Relaxed structures: amorphous SiO2/HfO2 with an oxide layer of 75% Dy and 25% In

Each slab has the added oxide between SiO2 below and HfO2 above. Learned potentials melted, quenched and relaxed it. DFT then relaxed only its middle, for up to 12 steps.

A slab (Dy6Hf24In2O108Si24), relaxed in r2SCAN:
164
Lattice="10.5 0 0 0 10.5 0 0 0 29" pbc="T T F"
O 4.413 2.258 5.191
O 3.94 5.146 5.241
O 2.058 3.404 5.379
O 4.41 7.723 5.495
O 1.858 6.798 5.65
O 5.436 10.142 5.582
O 2.868 0.084 5.651
Si 3.628 3.621 5.724
O 9.622 7.086 5.699
Si 4.308 0.776 5.939
O 0.536 1.276 5.888
O 7.02 7.79 5.856
Si 3.434 6.524 5.976
Si 5.616 8.594 6.146
O 0.703 9.109 6.069
O 10.113 3.799 6.22
Si 0.883 2.815 6.309
O 7.891 5.193 6.329
Si 0.564 7.515 6.327
Si 8.194 6.815 6.45
Si 1.424 10.497 6.388
O 8.135 2.381 7.041
Si 8.693 3.921 6.993
O 3.928 3.719 7.313
O 4.317 1.161 7.531
O 3.536 6.479 7.586
O 1.507 2.741 7.825
O 5.439 8.671 7.762
O 0.491 7.145 7.923
O 1.609 0.13 8.01
O 8.406 7.182 8.03
O 6.822 0.281 8.059
Si 7.302 1.797 8.325
Si 4.563 2.6 8.268
O 6.127 2.892 8.366
O 8.848 4.271 8.554
Si 1.221 1.483 8.812
Si 6.03 9.64 8.913
Si 9.74 7.282 8.969
Si 3.201 6.384 9.186
O 10.207 1.264 9.283
O 6.864 5.803 9.379
O 2.68 4.914 9.725
O 2.216 7.593 9.725
O 9.752 8.707 9.706
O 4.263 2.869 9.838
Si 8.244 5.067 9.842
O 7.867 1.788 9.893
O 4.576 6.817 9.92
O 6.733 8.493 9.853
O 5.114 10.447 9.982
O 2.056 2.053 10.072
O 9.49 6.134 10.102
Si 6.144 6.988 10.202
Si 9.315 1.475 10.612
Si 2.873 3.498 10.569
O 7.831 4.209 11.121
Si 2.232 8.171 11.244
Si 9.744 9.057 11.285
O 9.233 0.079 11.442
O 3.235 9.415 11.454
Si 4.618 10.245 11.535
O 9.919 2.566 11.622
In 6.062 3.329 11.586
O 6.343 6.736 11.769
O 0.785 8.783 11.767
O 1.85 3.584 11.925
O 4.147 4.032 11.91
O 2.432 6.931 12.208
O 4.484 1.218 12.258
O 8.934 8.071 12.259
O 5.691 9.46 12.486
Si 0.381 3.361 12.681
O 10.414 4.819 13.098
Hf 7.069 7.972 13.215
O 6.758 2.418 13.315
In 3.191 2.522 13.432
Dy 3.884 5.926 13.455
Dy 0.188 6.865 13.587
O 0.92 2.376 13.908
Dy 5.872 0.549 14.242
O 5.733 6.843 14.281
O 7.551 9.619 14.366
O 9.014 3.098 14.747
O 3.639 4.115 14.671
O 2.144 6.62 14.667
O 8.405 7.105 14.672
Si 7.404 2.902 14.794
O 3.802 1.109 14.915
O 6.727 4.31 15.174
O 0.244 8.259 15.448
O 6.936 1.69 15.728
Hf 10.387 2.203 15.808
Hf 6.899 6.129 15.823
O 3.842 8.457 15.818
Hf 8.865 8.99 15.818
O 9.664 0.421 16.065
Hf 2.008 7.711 16.281
O 1.809 2.408 16.539
O 6.846 8.127 16.485
Hf 3.222 0.991 16.765
Dy 3.452 4.232 16.754
O 1.894 5.748 17.133
O 5.174 5.827 17.1
O 1.975 9.901 17.107
Hf 5.096 8.639 17.334
O 5.093 0.106 17.355
O 8.273 5.693 17.424
O 9.555 2.769 17.659
O 4.177 2.462 17.848
O 8.796 9.124 17.795
Dy 8.758 0.722 18.527
O 3.46 7.725 18.481
O 0.78 7.79 18.512
Hf 8.478 4.126 18.666
O 7.093 2.587 18.832
Hf 5.468 1.38 19.041
Hf 1.514 6.055 19.03
Dy 8.263 7.415 18.983
O 6.154 7.859 18.972
Hf 1.741 9.517 19.029
Hf 5.067 6.214 19.078
O 6.868 0.027 19.509
O 3.43 0.053 19.488
O 10.244 5.137 19.454
O 3.338 5.159 19.483
O 0.06 10.436 19.52
O 6.884 5.296 19.552
O 1.64 1.305 21.154
O 5.142 1.303 21.151
O 8.642 1.303 21.151
O 1.641 6.556 21.161
O 5.14 6.554 21.156
O 8.646 6.552 21.159
O 5.144 9.277 21.348
O 1.643 4.03 21.354
O 5.142 4.029 21.352
O 8.645 4.027 21.351
O 1.643 9.278 21.351
O 8.647 9.276 21.351
Hf 3.393 5.144 21.644
Hf 6.894 5.141 21.642
Hf 10.393 5.144 21.645
Hf 3.393 10.392 21.636
Hf 6.896 10.39 21.636
Hf 10.394 10.392 21.638
Hf 1.642 2.556 22.739
Hf 5.143 2.553 22.737
Hf 8.643 2.553 22.738
Hf 1.643 7.808 22.744
Hf 5.144 7.806 22.74
Hf 8.645 7.806 22.742
O 3.395 1.261 23.107
O 6.893 1.262 23.105
O 10.39 1.26 23.11
O 3.399 6.512 23.116
O 6.891 6.513 23.111
O 10.391 6.511 23.119
O 3.392 3.702 23.167
O 6.893 3.702 23.165
O 10.393 3.701 23.167
O 3.393 8.954 23.164
O 6.895 8.954 23.163
O 10.396 8.953 23.167

A slab (Dy6Hf24In2O108Si24), relaxed in r2SCAN:
164
Lattice="10.5 0 0 0 10.5 0 0 0 29" pbc="T T F"
O 0.461 9.756 5.095
O 0.655 1.933 5.2
O 9.621 7.134 5.29
O 3.019 0.403 5.527
O 9.746 4.379 5.594
Si 1.363 0.512 5.704
Si 9.87 8.713 5.788
O 8.379 9.39 5.778
Si 10.28 2.947 6.185
Si 9.252 5.818 6.237
O 5.738 10.232 6.207
O 7.651 5.815 6.643
O 3.642 8.702 6.645
Si 4.124 10.233 6.585
O 8.962 2.128 6.723
O 4.944 6.432 6.721
Si 7.14 9.61 6.835
O 2.16 6.698 7.184
O 0.056 8.493 7.241
O 1.25 0.537 7.32
Si 6.43 6.566 7.435
Si 3.674 7.267 7.356
O 0.745 3.134 7.5
O 6.796 8.162 7.499
O 10.139 5.967 7.594
Si 0.728 7.141 7.836
O 7.773 0.113 7.948
O 4.055 0.388 8.078
Si 8.644 1.46 8.175
Si 0.999 1.764 8.357
O 7.763 2.573 8.905
O 10.064 1.367 9.019
O 6.143 5.999 8.957
O 3.961 7.389 8.951
O 2.276 1.78 9.314
O 3.763 4.778 9.315
O 1.268 7.563 9.326
Si 3.392 0.533 9.565
Si 5.197 5.106 9.912
Si 2.725 7.974 9.92
O 2.765 9.606 9.955
Dy 1.979 4.013 10.087
O 0.306 5.142 10.187
Si 7.489 3.361 10.283
O 5.916 3.698 10.264
O 8.308 4.703 10.527
O 4.2 1.09 10.851
Si 9.637 5.321 11.261
O 5.062 5.852 11.375
O 2.927 7.384 11.418
O 7.809 2.328 11.464
O 9.366 6.923 11.469
O 1.649 2.622 11.709
O 2.714 4.887 12.21
Si 3.728 6.207 12.206
Si 4.367 1.238 12.485
O 9.949 4.658 12.706
O 5.926 1.153 12.826
O 8.848 9.151 12.784
Si 7.238 2.113 12.937
Si 2.382 3.373 12.866
Si 8.911 7.509 12.902
O 3.858 2.677 13.152
O 3.513 0.108 13.261
O 7.515 6.859 13.345
O 8.405 1.226 13.659
O 4.204 6.478 13.721
O 6.915 3.435 13.82
O 10.072 7.194 14.034
Si 8.711 10.167 14.041
O 1.682 3.485 14.313
In 6.232 5.702 14.314
Dy 0.067 5.144 14.683
Si 3.113 10.261 14.811
O 2.257 8.884 14.875
O 7.457 9.603 14.9
O 10.096 10.233 14.896
O 2.259 0.985 15.494
Dy 0.197 1.884 15.624
In 3.7 7.488 15.575
O 5.881 7.483 15.603
O 4.46 9.851 15.647
O 1.765 6.383 15.831
Dy 0.264 8.257 15.804
Dy 3.477 3.04 15.899
O 5.271 4.717 15.894
O 8.687 4.793 15.889
Dy 7.05 2.981 16.023
Si 7.14 8.448 15.997
O 5.198 1.808 16.121
O 8.683 1.58 16.328
O 8.521 7.662 16.35
O 0.91 3.923 16.735
O 6.804 9.379 17.337
Hf 4.994 0.223 17.444
Hf 8.561 5.761 17.643
O 3.476 4.271 17.723
O 10.464 6.717 17.729
O 3.613 6.838 17.672
O 0.064 9.508 17.722
Hf 1.719 5.508 17.772
O 3.204 9.508 17.792
O 0.119 1.519 17.894
O 3.297 1.596 17.87
O 6.94 4.159 17.935
Hf 8.694 0.48 18.038
O 6.79 6.725 17.992
O 6.801 1.317 18.055
Hf 5.208 5.434 18.092
Hf 1.704 0.198 18.381
O 9.324 4.367 18.885
Hf 10.381 8.097 19.342
Hf 3.445 8.166 19.347
Hf 6.867 8.239 19.342
O 5.183 9.366 19.304
Hf 6.711 2.77 19.435
Hf 0.022 2.98 19.38
Hf 3.395 2.955 19.402
O 1.66 4.122 19.44
O 8.582 9.398 19.366
O 5.109 4.123 19.634
O 1.701 6.815 19.647
O 8.682 1.737 19.733
O 5.077 6.816 19.828
O 8.691 6.901 19.784
O 1.621 9.326 19.794
O 1.722 1.577 19.902
O 5.071 1.634 19.866
O 10.403 2.749 21.486
O 3.4 2.75 21.483
O 6.902 2.751 21.484
O 3.403 8.001 21.481
O 6.905 8.002 21.48
O 10.405 8.002 21.48
O 3.402 0.224 21.676
O 6.904 0.226 21.678
O 10.402 0.222 21.68
O 3.403 5.474 21.679
O 6.901 5.474 21.678
O 10.4 5.474 21.68
Hf 1.652 1.338 21.968
Hf 5.153 1.338 21.965
Hf 8.654 1.339 21.969
Hf 1.651 6.588 21.964
Hf 5.152 6.589 21.965
Hf 8.65 6.588 21.966
Hf 3.402 4.001 23.068
Hf 6.9 4.001 23.068
Hf 10.401 4.002 23.07
Hf 10.402 9.249 23.067
Hf 3.402 9.252 23.066
Hf 6.903 9.252 23.066
O 1.652 2.706 23.441
O 5.151 2.705 23.438
O 8.653 2.707 23.441
O 1.651 7.956 23.435
O 5.154 7.957 23.436
O 8.652 7.957 23.437
O 1.652 5.147 23.491
O 5.152 5.147 23.493
O 8.648 5.147 23.494
O 1.653 10.397 23.493
O 5.152 10.398 23.49
O 8.652 10.398 23.495

A slab (Dy6Hf24In2O108Si24), relaxed in r2SCAN:
164
Lattice="10.5 0 0 0 10.5 0 0 0 29" pbc="T T F"
O 3.448 8.718 5.106
O 6.03 9.548 5.236
O 0.634 7.739 5.261
O 8.596 8.468 5.594
O 4.009 0.845 5.702
Si 2.166 7.961 5.832
Si 4.506 9.771 5.817
O 7.993 0.663 5.867
O 9.42 3.087 5.986
Si 7.485 9.611 6.008
O 9.349 5.873 6.077
O 2.666 6.396 6.058
O 3.148 3.468 6.17
Si 9.773 7.464 6.15
O 10.472 0.589 6.252
Si 9.185 1.55 6.545
Si 3.411 1.947 6.765
Si 9.834 4.478 6.791
Si 2.521 4.906 6.766
O 0.948 4.583 6.94
O 1.863 9.152 6.946
Si 1.078 0.036 7.307
O 2.069 1.305 7.423
O 4.611 9.432 7.415
O 7.209 9.273 7.571
O 10.144 7.732 7.727
O 8.902 1.745 8.146
O 4.399 2.02 8.062
O 3.348 5.159 8.123
O 9.188 4.302 8.28
Si 5.838 8.989 8.369
O 0.243 10.16 8.647
O 5.655 7.423 8.758
O 1.716 7.35 9.037
Si 0.395 8.415 8.961
Si 9.159 2.972 9.207
Si 4.577 1.004 9.362
Si 2.69 6.084 9.419
O 5.647 10.225 9.417
O 3.131 0.414 9.807
O 0.034 2.72 9.991
O 7.919 3.339 10.208
O 6.066 5.293 10.161
Si 5.429 6.766 10.213
O 3.852 6.719 10.336
O 10.023 8.061 10.275
O 2.086 5.119 10.59
O 5.143 1.828 10.663
Si 7.365 4.68 10.912
O 8.413 5.936 10.937
Si 2.438 0.07 11.257
O 1.013 0.834 11.352
Si 9.211 7.268 11.418
O 5.894 7.724 11.422
Si 0.551 2.408 11.546
O 2.233 9.008 11.464
O 2.027 3.022 11.957
Si 5.128 1.021 12.08
Si 2.575 4.516 12.05
O 8.256 8.445 12.071
O 6.194 10.3 12.121
O 3.604 0.537 12.387
O 9.936 3.226 12.389
O 6.835 4.297 12.407
Si 6.679 8.774 12.366
O 4.17 4.355 12.478
O 10.152 6.785 12.624
Dy 1.63 7.765 13.046
O 5.597 2.109 13.212
Si 5.512 3.766 13.187
O 1.874 5.41 13.222
O 0.136 9.24 13.629
O 0.646 1.457 13.801
Dy 10.023 4.757 13.84
O 6.587 8.493 13.936
Si 10.353 0.177 14.31
O 8.202 6.109 14.322
O 8.724 0.17 14.503
Dy 8.937 8.14 14.591
O 3.08 7.479 14.675
O 5.672 4.074 14.768
In 4.828 8.538 15.094
Dy 7.291 1.557 15.392
O 8.362 3.556 15.403
O 1.044 3.861 15.378
O 0.16 6.852 15.435
Dy 1.913 1.873 15.505
O 5.235 0.02 15.644
In 2.072 5.802 15.622
Hf 7.134 5.27 15.659
O 0.534 0.062 15.798
O 5.719 6.809 15.889
O 8.636 5.569 17.146
O 8.933 8.746 17.106
O 8.731 1.46 17.164
O 3.544 1.927 17.226
Dy 9.937 3.561 17.186
O 3.568 5.201 17.218
O 3.76 8.685 17.324
O 6.155 1.879 17.387
O 0.883 1.824 17.469
O 0.894 5.373 17.498
O 6.156 5.05 17.594
Hf 10.198 7.077 17.627
O 0.938 8.734 17.629
O 6.186 8.787 17.64
Hf 4.933 10.493 17.68
Hf 10.21 10.47 17.701
Hf 4.976 7.001 17.8
Hf 4.806 3.487 17.871
O 3.405 0.056 19.043
Hf 7.563 1.737 18.959
Hf 2.211 1.83 19.008
O 8.626 3.516 18.967
Hf 2.199 5.247 19.028
Hf 7.626 5.274 19.026
Hf 2.369 8.731 18.989
Hf 7.649 8.761 18.977
O 3.448 6.951 19.179
O 8.759 7.045 19.17
O 8.728 10.463 19.189
O 3.462 3.536 19.29
O 0.916 0.089 19.42
O 6.171 0.126 19.391
O 6.215 6.939 19.425
O 6.126 3.417 19.476
O 0.952 3.54 19.453
O 0.926 6.986 19.453
O 2.081 1.774 21.109
O 7.331 1.764 21.11
O 2.084 5.263 21.104
O 7.333 5.267 21.107
O 2.083 8.766 21.108
O 7.334 8.761 21.109
O 4.806 1.764 21.302
O 10.054 1.769 21.3
O 4.808 5.264 21.3
O 10.057 5.266 21.297
O 4.808 8.763 21.3
O 10.059 8.769 21.302
Hf 0.672 0.02 21.592
Hf 5.922 0.013 21.593
Hf 0.675 3.518 21.59
Hf 5.923 3.515 21.592
Hf 0.675 7.015 21.587
Hf 5.926 7.013 21.593
Hf 3.338 1.766 22.691
Hf 8.588 1.766 22.693
Hf 3.339 5.263 22.688
Hf 8.591 5.264 22.69
Hf 3.339 8.762 22.69
Hf 8.589 8.764 22.691
O 2.045 0.021 23.062
O 4.485 0.012 23.115
O 7.295 0.015 23.063
O 9.736 0.017 23.118
O 2.046 3.521 23.065
O 4.488 3.514 23.116
O 7.297 3.518 23.063
O 9.739 3.516 23.116
O 2.047 7.015 23.059
O 4.488 7.013 23.116
O 7.298 7.016 23.066
O 9.739 7.014 23.112

A slab (Dy6Hf24In2O108Si24), relaxed in r2SCAN:
164
Lattice="10.5 0 0 0 10.5 0 0 0 29" pbc="T T F"
O 0.962 0.732 5.307
O 6.463 9.793 5.253
O 8.982 10.395 5.314
O 3.79 0.089 5.535
O 8.366 7.775 5.491
O 9.45 2.54 5.555
O 7.145 3.904 5.634
Si 7.912 9.303 5.832
Si 9.97 1.032 5.914
O 9.337 5.275 5.864
O 4.889 5.607 5.937
O 4.597 8.189 5.981
Si 5.062 9.721 6.091
Si 2.286 0.317 6.171
O 4.737 3.018 6.177
Si 8.681 3.822 6.202
Si 5.747 4.28 6.369
Si 9.066 6.73 6.546
Si 4.341 6.861 6.842
O 0.046 7.358 6.876
O 1.889 9.407 6.882
O 2.49 1.681 7.044
O 2.732 6.909 7.187
Si 3.699 2.698 7.367
Si 1.471 7.931 7.44
O 9.979 0.842 7.53
O 7.829 9.237 7.466
O 5.452 10.163 7.63
O 8.748 3.639 7.822
O 8.011 6.479 7.805
O 3.157 4.156 7.907
O 6.177 4.528 7.92
O 5.326 6.929 8.152
O 0.675 4.201 8.546
Si 6.609 5.971 8.526
Si 6.807 9.943 8.52
Si 9.077 1.777 8.559
O 4.516 2.015 8.586
O 7.658 0.926 8.809
O 1.126 7.986 8.997
Si 2.173 4.282 9.167
In 0.272 6.191 9.41
O 6.328 9.15 9.815
O 10.07 1.646 9.886
O 2.314 0.836 9.979
Si 3.653 1.844 10.014
O 2.23 5.634 10.101
O 6.86 5.831 10.09
O 2.814 3.266 10.272
Si 0.831 0.899 10.711
O 8.516 9.186 11.024
O 4.732 1.706 11.162
O 10.103 7.094 11.16
O 0.446 9.872 11.203
Si 6.948 8.979 11.295
Si 9.923 8.685 11.635
Si 6.634 5.921 11.707
O 6.583 7.552 11.966
O 1.03 1.767 12.065
O 5.225 5.172 12.136
Dy 2.895 5.318 12.142
O 6.422 10.182 12.235
O 7.89 5.264 12.46
Dy 5.312 2.893 12.822
O 0.839 4.287 12.866
O 3.169 3.299 13.013
Si 1.562 2.845 13.154
Dy 9.861 6.004 13.152
O 1.657 6.837 13.188
O 9.703 8.388 13.235
Si 5.787 10.201 13.724
O 4.923 8.827 13.836
O 4.863 1.014 13.974
O 6.879 2.98 14.544
O 1.494 2.175 14.61
O 7.09 10.155 14.728
Si 1.923 6.911 14.761
O 2.906 5.579 14.998
O 8.512 6.404 14.961
Dy 8.621 8.583 15.131
O 2.756 8.216 15.197
Si 4.36 8.456 15.313
In 7.731 4.629 15.389
Dy 3.207 1.285 15.511
O 0.583 6.749 15.649
Dy 8.146 1.458 15.662
O 4.057 3.308 15.908
O 9.364 3.298 15.908
O 5.132 7.168 15.881
O 9.723 10.316 15.851
O 4.486 9.916 16.064
Si 3.09 4.564 16.223
O 1.709 4.35 17.058
O 6.627 4.827 17.315
O 1.282 1.408 17.401
O 6.533 1.494 17.397
O 9.13 8.312 17.446
O 3.975 5.15 17.521
Hf 10.461 3.161 17.62
Hf 0.023 6.857 17.649
O 1.181 8.597 17.617
O 6.511 8.56 17.634
O 3.995 1.439 17.69
O 9.189 1.482 17.71
O 9.532 5.064 17.741
Hf 10.495 10.257 17.73
Hf 5.337 3.16 17.835
Hf 5.317 6.823 17.885
O 4.006 8.409 17.957
Hf 5.23 10.168 18.004
O 1.511 6.558 19.03
Hf 2.536 1.472 19.148
Hf 8.016 4.971 19.105
Hf 7.92 8.464 19.125
Hf 7.85 1.491 19.19
Hf 2.654 4.902 19.193
Hf 2.501 8.487 19.191
O 1.47 3.232 19.328
O 6.751 3.24 19.308
O 6.82 6.641 19.256
O 1.474 10.287 19.397
O 6.749 10.29 19.413
O 9.288 3.225 19.525
O 4.087 3.288 19.487
O 9.289 10.135 19.488
O 4.053 6.553 19.632
O 9.321 6.809 19.574
O 3.991 10.262 19.631
O 8.15 1.471 21.238
O 8.151 4.966 21.238
O 8.153 8.464 21.235
O 2.897 1.465 21.252
O 2.898 4.954 21.259
O 2.901 8.453 21.251
O 0.175 1.467 21.447
O 5.421 1.467 21.435
O 5.423 4.965 21.441
O 0.179 8.467 21.442
O 5.424 8.463 21.432
O 0.176 4.965 21.45
Hf 4.303 3.215 21.737
Hf 9.56 3.217 21.73
Hf 4.306 6.713 21.736
Hf 9.561 6.717 21.726
Hf 4.308 10.213 21.729
Hf 9.563 10.216 21.727
Hf 1.643 1.463 22.838
Hf 6.891 1.467 22.82
Hf 1.641 4.962 22.843
Hf 6.895 4.967 22.823
Hf 1.643 8.462 22.836
Hf 6.894 8.466 22.818
O 2.934 3.207 23.216
O 8.182 3.22 23.195
O 2.933 6.711 23.211
O 8.183 6.72 23.19
O 2.935 10.208 23.2
O 8.182 10.217 23.188
O 0.491 3.214 23.267
O 5.743 3.216 23.257
O 0.49 6.717 23.263
O 5.743 6.72 23.257
O 0.492 10.214 23.264
O 5.743 10.216 23.25

A slab (Dy6Hf24In2O108Si24), relaxed in r2SCAN:
164
Lattice="10.5 0 0 0 10.5 0 0 0 29" pbc="T T F"
O 3.967 4.629 5.128
O 3.258 1.998 5.363
O 1.226 3.705 5.42
O 4.621 7.228 5.461
Si 2.859 3.557 5.723
O 6.643 5.344 5.791
Si 5.016 5.669 5.875
O 6.356 9.007 6.126
O 9.648 1.973 6.192
O 9.304 4.615 6.171
O 8.404 7.239 6.229
O 3.869 9.921 6.18
Si 10.417 3.417 6.402
Si 4.815 8.59 6.395
O 8.76 9.915 6.353
Si 3.644 0.997 6.61
Si 8.084 5.656 6.556
Si 7.81 8.662 6.758
Si 8.967 0.831 7.14
O 5.014 1.647 7.199
O 2.965 3.715 7.335
O 4.716 5.544 7.453
O 7.546 1.38 7.699
O 2.458 1.23 7.752
O 0.539 3.223 7.921
O 4.599 8.04 7.924
O 2.336 6.853 8.108
O 8.011 5.58 8.184
Si 6.07 1.26 8.346
Si 2.073 2.758 8.287
O 9.85 0.458 8.435
Si 3.93 6.607 8.351
O 7.625 8.585 8.391
O 5.637 10.237 8.714
O 10.43 6.488 8.908
O 0.984 8.976 9
Si 1.23 7.383 9.17
Si 9.042 5.8 9.405
Si 6.681 9.278 9.519
Si 0.176 10.237 9.618
O 5.987 1.982 9.789
O 2.46 3.199 9.792
O 4.16 6.278 9.89
O 9.326 4.35 10.031
O 1.229 0.774 10.305
O 6.142 8.106 10.504
O 7.312 10.389 10.523
O 8.41 6.733 10.57
O 1.782 7.085 10.705
O 9.809 9.703 10.91
Si 6.155 0.956 11.082
Si 3.275 6.453 11.201
Si 3.03 3.412 11.314
Si 7 6.985 11.335
O 10.039 2.341 11.497
O 4.52 3.062 11.612
Si 9.646 3.915 11.553
O 6.078 5.756 11.624
O 4.961 0.08 11.7
Si 0.908 1.524 11.719
O 2.855 4.999 11.797
O 2.085 2.46 12.243
O 0.294 4.776 12.243
O 6.91 1.796 12.258
O 8.351 4.094 12.503
O 3.594 7.38 12.451
Si 9.75 9.988 12.518
Dy 6.121 3.922 12.705
O 7.412 7.75 12.755
O 0.586 0.39 12.866
Dy 1.061 6.528 13.097
O 8.502 0.144 13.217
O 9.933 8.51 13.249
Dy 4.842 9.074 13.186
Si 7.297 1.246 13.801
Si 8.633 7.624 13.849
O 9.496 6.259 13.969
O 6.371 10.382 14.317
O 6.924 5.2 14.393
O 8.491 2.281 14.488
O 6.113 2.358 14.505
Hf 8.851 4.378 14.535
O 3.176 9.074 14.676
O 1.848 6.365 15.103
O 8.004 7.895 15.293
O 0.092 3.897 15.426
O 3.622 1.368 15.63
O 5.433 7.7 15.591
Dy 10.094 1.597 15.787
Hf 6.623 6.069 16.111
In 3.441 7.268 16.061
Hf 2.696 10.273 16.132
Hf 6.816 9.552 16.155
O 8.538 10.487 16.237
Hf 5.276 2.298 16.3
O 5.234 4.508 16.33
O 0.767 10.383 16.405
O 8.383 5.073 16.501
In 0.957 5.409 16.747
O 5.965 0.582 17.135
O 3.396 8.918 17.469
O 3.026 5.787 17.612
O 9.986 2.469 17.739
O 3.772 2.843 17.728
O 0.12 7.353 17.662
Dy 9.565 9.261 17.747
O 7.343 8.444 17.793
O 6.898 2.986 17.878
Hf 4.546 4.646 18.247
O 6.047 6.021 18.201
Hf 8.666 4.052 18.314
O 0.133 4.901 18.581
O 1.924 0.434 19.102
O 9.026 0.316 19.192
Dy 6.908 1.305 19.296
O 8.412 5.754 19.415
Hf 6.984 7.325 19.447
Hf 3.352 9.224 19.444
O 4.62 0.388 19.523
Hf 0.006 1.632 19.507
Hf 3.35 1.94 19.503
Hf 10.346 6.69 19.524
O 4.922 3.33 19.931
O 5.149 8.237 19.929
O 8.858 8.162 19.899
O 1.618 2.908 19.997
O 8.742 2.861 19.977
O 1.64 8.199 19.959
O 3.404 1.747 21.614
O 6.901 1.748 21.613
O 10.4 1.746 21.61
O 3.404 6.997 21.613
O 6.897 6.997 21.614
O 10.402 6.996 21.61
O 3.405 4.274 21.805
O 6.899 4.274 21.807
O 10.404 4.272 21.805
O 3.405 9.523 21.806
O 6.9 9.525 21.804
O 10.402 9.524 21.805
Hf 1.654 3.158 22.093
Hf 5.152 3.156 22.097
Hf 8.651 3.158 22.094
Hf 1.652 8.409 22.091
Hf 5.153 8.406 22.095
Hf 8.651 8.409 22.094
Hf 3.405 0.493 23.197
Hf 6.903 0.494 23.196
Hf 10.403 0.496 23.194
Hf 3.404 5.743 23.196
Hf 6.901 5.742 23.198
Hf 10.404 5.743 23.193
O 1.649 1.789 23.567
O 5.156 1.787 23.573
O 8.655 1.788 23.569
O 1.655 4.595 23.62
O 5.151 4.593 23.628
O 8.652 4.594 23.62
O 1.65 7.037 23.563
O 5.152 7.036 23.57
O 8.654 7.035 23.564
O 1.655 9.848 23.618
O 5.153 9.844 23.623
O 8.652 9.845 23.62

A slab (Dy6Hf24In2O108Si24), relaxed in r2SCAN:
164
Lattice="10.5 0 0 0 10.5 0 0 0 30" pbc="T T F"
O 2.502 4.258 5.478
O 5.231 5.897 5.7
O 10.445 3.09 5.896
Si 3.899 4.96 6.127
O 7.493 2.953 6.322
O 7.966 6.501 6.357
Si 1.437 3.488 6.491
O 4.702 3.563 6.455
Si 9.06 3.06 6.837
Si 6.396 6.218 6.844
O 0.376 6.528 6.87
O 3.147 6.063 7.1
O 2.119 2.193 7.155
Si 6.14 3.351 7.204
Si 9.309 6.097 7.24
O 9.16 4.525 7.481
O 5.918 7.503 7.7
O 6.425 4.864 7.781
Si 1.668 5.991 7.79
O 9.197 1.808 7.87
O 1.319 4.409 7.851
O 5.834 2.175 8.274
O 5.696 10.062 8.438
O 3.481 0.656 8.52
Si 2.323 1.757 8.708
O 9.209 6.753 8.688
Si 5.029 0.92 8.938
Si 6.169 8.598 8.859
O 7.749 8.847 9.051
O 0.892 1.212 9.229
O 1.892 6.64 9.27
Si 9.854 1.72 9.352
O 2.781 3.19 9.531
Si 8.808 7.857 9.763
Si 2.689 4.824 9.919
O 4.204 5.439 9.984
O 5.288 8.006 10.078
O 9.598 3.101 10.167
O 10.155 8.627 10.238
O 9.278 0.545 10.308
O 5.202 0.828 10.582
Si 4.61 6.788 10.851
O 7.972 7.455 11.098
Si 10.032 9.936 11.194
O 1.959 4.939 11.35
O 3.233 7.302 11.567
O 7.514 2.596 11.747
Si 9.03 3.229 11.725
O 0.963 10.097 11.949
Si 5.249 0.158 12.083
O 5.56 6.321 12.084
Si 2.395 6.163 12.347
O 6.291 9.348 12.259
O 8.94 4.662 12.406
Si 7.657 8.407 12.403
O 8.985 9.492 12.398
O 3.672 10.376 12.486
O 9.966 2.156 12.552
O 5.402 3.818 12.857
Si 6.554 2.681 13.046
Si 2.144 0.03 13.053
O 5.79 1.251 13.149
Si 5.128 5.332 13.308
O 1.211 6.642 13.27
O 3.466 5.446 13.418
O 1.758 1.536 13.539
O 8.103 7.524 13.676
Si 0.301 2.257 13.947
Dy 10.292 8.258 13.934
O 1.906 9.405 14.217
O 7.337 3.088 14.409
O 0.125 3.791 14.433
Dy 8.567 5.124 14.495
O 5.921 5.777 14.65
O 10.166 1.299 15.079
Dy 1.695 5.189 15.096
O 10.211 6.484 15.395
O 2.435 3.298 15.743
O 9.712 9.322 15.7
In 2.853 8.652 15.937
O 3.229 6.545 15.962
Si 9.659 0.364 16.284
Hf 5.133 6.337 16.499
O 4.816 8.627 16.536
Dy 6.907 2.693 16.576
O 8.153 0.8 16.781
O 8.171 4.578 16.799
O 4.864 4.286 16.919
O 5.201 1.333 16.95
Hf 3.456 2.412 17.048
Hf 9.91 7.557 17.114
O 1.265 8.422 17.148
O 2.779 0.469 17.446
O 8.1 8.037 17.477
O 10.491 0.398 17.667
Hf 4.694 10.07 18.054
O 5.86 6.542 18.338
O 10.249 6.011 18.502
In 8.289 9.835 18.559
O 2.876 3.263 18.789
O 6.77 3.354 18.774
Hf 8.449 4.575 18.838
Hf 1.379 9.79 18.802
O 10.163 3.452 18.859
O 3.236 8.855 18.884
O 2.913 5.928 18.952
O 10.103 8.696 18.989
O 6.308 9.486 19.077
Dy 4.822 4.714 19.211
Hf 1.294 4.829 19.356
O 4.484 0.962 19.669
O 8.541 0.893 19.912
O 1.307 0.946 20.076
O 8.146 6.16 20.061
Hf 6.389 7.602 20.253
Dy 6.534 1.822 20.367
Hf 10.03 2.118 20.389
Hf 9.878 7.312 20.441
Hf 3.127 7.433 20.421
Hf 3.028 2.04 20.465
O 4.877 6.255 20.699
O 8.425 3.401 20.82
O 1.087 6.137 20.769
O 1.379 8.7 20.767
O 4.71 3.27 20.89
O 1.33 3.421 20.886
O 8.232 8.575 20.876
O 4.756 8.69 20.949
O 3.029 2.241 22.514
O 6.531 2.244 22.512
O 10.032 2.241 22.513
O 3.03 7.492 22.516
O 6.534 7.493 22.515
O 10.033 7.492 22.515
O 3.036 4.768 22.709
O 6.536 4.77 22.707
O 10.037 4.769 22.71
O 3.035 10.018 22.709
O 6.535 10.019 22.706
O 10.035 10.018 22.709
Hf 1.285 3.653 22.999
Hf 4.786 3.655 22.997
Hf 8.286 3.655 22.997
Hf 1.285 8.904 23.001
Hf 4.785 8.905 22.998
Hf 8.285 8.905 22.999
Hf 3.036 0.991 24.098
Hf 6.536 0.991 24.096
Hf 10.036 0.991 24.097
Hf 3.037 6.238 24.1
Hf 6.537 6.24 24.099
Hf 10.037 6.24 24.1
O 1.282 2.283 24.472
O 4.783 2.285 24.468
O 8.283 2.285 24.469
O 1.288 5.092 24.524
O 4.788 5.093 24.523
O 8.287 5.093 24.523
O 1.282 7.533 24.475
O 4.783 7.534 24.471
O 8.285 7.534 24.473
O 1.286 10.342 24.523
O 4.787 10.343 24.522
O 8.285 10.343 24.523
